Relaxed structures: Fm-3m BaO(100) on Fd-3m Si(111)

5 cells of BaO(100) on 6 of Si(111), with [011] along [10-1]; the film is strained by +2.3% and −1.6% in the plane and −0.1% along its normal. The learned potential PET-MAD placed the film on the substrate, for up to three pairs of terminations. DFT then relaxed up to 6 Å on each side of the interface, with the rest of the substrate held and the rest of the film rigid, and the same atoms of each slab alone.

The interface (35 Ba, 6 H, 35 O and 96 Si atoms), relaxed in r2SCAN+rVV10:
172
Lattice="3.8403 0 0 0 19.9548 0 0 0 57.6" pbc="T T F"
H 0.012 0.006 6.842
H 1.932 3.332 6.842
H 0.012 6.657 6.842
H 1.932 9.983 6.842
H 0.012 13.309 6.842
H 1.932 16.635 6.842
Si 0.009 0.004 8.336
Si 1.929 3.33 8.336
Si 0.009 6.655 8.336
Si 1.929 9.981 8.336
Si 0.009 13.307 8.336
Si 1.929 16.633 8.336
Si 1.928 1.111 9.092
Si 0.008 4.437 9.092
Si 1.928 7.763 9.092
Si 0.008 11.088 9.092
Si 1.928 14.414 9.092
Si 0.008 17.74 9.092
Si 1.929 1.112 11.441
Si 0.009 4.438 11.441
Si 1.929 7.764 11.441
Si 0.009 11.09 11.441
Si 1.929 14.415 11.441
Si 0.009 17.741 11.441
Si 0.01 2.22 12.221
Si 1.93 5.546 12.221
Si 0.01 8.872 12.221
Si 1.93 12.198 12.221
Si 0.01 15.523 12.221
Si 1.93 18.849 12.221
Si 0 2.217 14.568
Si 1.92 5.543 14.568
Si 0 8.869 14.568
Si 1.92 12.195 14.568
Si 0 15.52 14.568
Si 1.92 18.846 14.568
Si 0 0 15.351
Si 1.92 3.326 15.351
Si 0 6.652 15.351
Si 1.92 9.977 15.351
Si 0 13.303 15.351
Si 1.92 16.629 15.351
Si 0 0 17.703
Si 1.92 3.326 17.703
Si 0 6.652 17.703
Si 1.92 9.977 17.703
Si 0 13.303 17.703
Si 1.92 16.629 17.703
Si 1.92 1.109 18.487
Si 0 4.434 18.487
Si 1.92 7.76 18.487
Si 0 11.086 18.487
Si 1.92 14.412 18.487
Si 0 17.738 18.487
Si 1.92 1.109 20.839
Si 0 4.434 20.839
Si 1.92 7.76 20.839
Si 0 11.086 20.839
Si 1.92 14.412 20.839
Si 0 17.738 20.839
Si 0 2.217 21.623
Si 1.92 5.543 21.623
Si 0 8.869 21.623
Si 1.92 12.195 21.623
Si 0 15.52 21.623
Si 1.92 18.846 21.623
Si 0 2.217 23.974
Si 1.92 5.543 23.974
Si 0 8.869 23.974
Si 1.92 12.195 23.974
Si 0 15.52 23.974
Si 1.92 18.846 23.974
Si 0 0 24.758
Si 1.92 3.326 24.758
Si 0 6.652 24.758
Si 1.92 9.977 24.758
Si 0 13.303 24.758
Si 1.92 16.629 24.758
Si 1.915 3.333 27.11
Si 3.837 6.66 27.112
Si 3.837 13.304 27.113
Si 1.916 16.616 27.122
Si 3.837 19.946 27.1
Si 1.913 10.006 27.151
Si 1.916 1.112 27.862
Si 3.834 4.437 27.88
Si 1.917 7.776 27.88
Si 1.917 14.399 27.911
Si 3.836 17.728 27.869
Si 3.832 11.12 27.963
Si 3.821 4.529 30.242
Si 3.827 17.823 30.206
Si 1.914 1.003 30.255
Si 1.912 7.663 30.26
Si 1.91 14.349 30.31
Si 3.817 11.127 30.356
Si 3.836 2.244 30.53
Si 3.833 8.83 30.738
Si 3.832 15.57 30.685
Si 1.899 5.511 31.148
Si 1.906 18.803 31.139
Si 1.892 12.17 31.322
O 1.887 12.208 32.962
Ba 3.764 6.202 33.98
Ba 3.717 10.068 33.985
Ba 3.659 14.532 33.977
Ba 3.79 18.442 34.005
Ba 3.69 2.336 34.106
O 1.806 8.416 34.284
O 1.748 16.152 34.28
O 1.791 0.375 34.389
O 1.795 4.303 34.384
O 3.709 10.447 36.684
O 3.701 14.168 36.682
O 3.724 6.391 36.838
Ba 1.805 8.246 36.831
Ba 1.797 16.367 36.828
O 3.722 18.226 36.834
Ba 1.806 0.356 36.885
O 3.716 2.334 36.853
Ba 1.799 4.322 36.878
Ba 1.786 12.307 36.902
O 1.793 0.337 39.616
Ba 3.713 2.333 39.616
O 1.793 4.328 39.616
Ba 3.713 6.324 39.616
O 1.793 8.319 39.616
Ba 3.713 10.314 39.616
O 1.793 12.31 39.616
Ba 3.713 14.305 39.616
O 1.793 16.301 39.616
Ba 3.713 18.296 39.616
Ba 1.793 0.337 42.372
O 3.713 2.333 42.372
Ba 1.793 4.328 42.372
O 3.713 6.324 42.372
Ba 1.793 8.319 42.372
O 3.713 10.314 42.372
Ba 1.793 12.31 42.372
O 3.713 14.305 42.372
Ba 1.793 16.301 42.372
O 3.713 18.296 42.372
O 1.793 0.337 45.128
Ba 3.713 2.333 45.128
O 1.793 4.328 45.128
Ba 3.713 6.324 45.128
O 1.793 8.319 45.128
Ba 3.713 10.314 45.128
O 1.793 12.31 45.128
Ba 3.713 14.305 45.128
O 1.793 16.301 45.128
Ba 3.713 18.296 45.128
Ba 1.797 0.34 47.901
Ba 1.797 4.331 47.901
Ba 1.797 8.322 47.901
Ba 1.797 12.313 47.901
Ba 1.797 16.304 47.901
O 3.705 2.334 47.96
O 3.705 6.325 47.96
O 3.705 10.316 47.96
O 3.705 14.307 47.96
O 3.705 18.298 47.96
O 1.787 0.327 50.484
O 1.787 4.318 50.484
O 1.787 8.309 50.484
O 1.787 12.3 50.484
O 1.787 16.291 50.484
Ba 3.713 2.331 50.619
Ba 3.713 6.322 50.619
Ba 3.713 10.313 50.619
Ba 3.713 14.304 50.619
Ba 3.713 18.295 50.619

The strained slab of Fm-3m BaO(100) alone (35 Ba and 35 O atoms), relaxed in r2SCAN+rVV10:
70
Lattice="3.8403 0 0 0 19.9548 0 0 0 30.24" pbc="T T F"
Ba 3.673 2.343 6.884
Ba 3.665 6.334 6.884
Ba 3.669 10.325 6.884
Ba 3.677 14.316 6.884
Ba 3.67 18.307 6.884
O 1.733 0.344 7.019
O 1.735 4.335 7.019
O 1.735 8.326 7.019
O 1.733 12.318 7.019
O 1.732 16.309 7.019
O 3.669 2.343 9.521
O 3.667 6.334 9.521
O 3.668 10.324 9.521
O 3.671 14.315 9.521
O 3.669 18.306 9.521
Ba 1.751 0.346 9.6
Ba 1.75 4.338 9.6
Ba 1.747 8.329 9.601
Ba 1.753 12.319 9.6
Ba 1.753 16.311 9.6
O 1.752 0.347 12.369
Ba 3.672 2.343 12.369
O 1.752 4.338 12.369
Ba 3.672 6.334 12.369
O 1.752 8.329 12.369
Ba 3.672 10.325 12.369
O 1.752 12.32 12.369
Ba 3.672 14.316 12.369
O 1.752 16.311 12.369
Ba 3.672 18.307 12.369
Ba 1.752 0.347 15.125
O 3.672 2.343 15.125
Ba 1.752 4.338 15.125
O 3.672 6.334 15.125
Ba 1.752 8.329 15.125
O 3.672 10.325 15.125
Ba 1.752 12.32 15.125
O 3.672 14.316 15.125
Ba 1.752 16.311 15.125
O 3.672 18.307 15.125
O 1.752 0.347 17.881
Ba 3.672 2.343 17.881
O 1.752 4.338 17.881
Ba 3.672 6.334 17.881
O 1.752 8.329 17.881
Ba 3.672 10.325 17.881
O 1.752 12.32 17.881
Ba 3.672 14.316 17.881
O 1.752 16.311 17.881
Ba 3.672 18.307 17.881
Ba 1.756 0.351 20.654
O 3.663 2.345 20.713
Ba 1.756 4.342 20.654
O 3.663 6.336 20.713
Ba 1.756 8.333 20.654
O 3.663 10.327 20.713
Ba 1.756 12.323 20.654
O 3.663 14.318 20.713
Ba 1.756 16.314 20.654
O 3.663 18.308 20.713
O 1.746 0.338 23.238
O 1.746 4.329 23.238
O 1.746 8.32 23.238
O 1.746 12.311 23.238
O 1.746 16.302 23.238
Ba 3.671 2.341 23.372
Ba 3.671 6.332 23.372
Ba 3.671 10.323 23.372
Ba 3.671 14.314 23.372
Ba 3.671 18.305 23.372
